Relaxed point defects in CoNi3La8O16 (C2/m)

Each is one defect in a periodic cell, named by the atoms that it adds and removes. Nearby atoms may have rearranged, and its site needn't be the most stable one. Unless it was free, the lattice is the bulk crystal's, which may come from another functional.

One interstitial O atom (CoLa8Ni3O17, net moment 1 μB), relaxed in r2SCAN+U with the lattice free:
29
Lattice="3.8642 -3.9083 0.0119 7.7287 0.0003 0.0104 15.4618 -0.0212 12.7223" pbc="T T T"
O 1.862 -0.005 0.027
Co 7.662 -0.001 0.017
La 5.786 -1.964 1.828
La 9.65 -1.948 1.83
O 11.176 -3.9 2.015
O 8.18 -3.904 2.058
O 9.649 -0.006 3.153
O 9.682 -2.38 4.292
O 13.546 -1.514 4.253
La 11.592 -3.911 4.51
La 15.469 -3.911 4.495
O 13.53 -3.843 6.289
Ni 9.671 -2.018 6.325
O 15.399 -1.953 6.38
O 11.671 -1.945 6.374
Ni 13.535 -1.931 6.359
O 13.536 -0.084 6.679
La 11.529 -0.014 8.085
La 15.538 -0.014 8.09
O 17.398 -1.864 8.538
O 13.532 -2.113 8.603
O 15.638 -0.038 10.423
O 19.157 -0.035 10.448
La 17.39 -1.881 10.934
La 21.254 -2.069 10.953
O 25.174 -3.921 12.311
O 19.316 -1.974 12.668
O 23.186 -1.978 12.675
Ni 19.363 -0.022 12.685
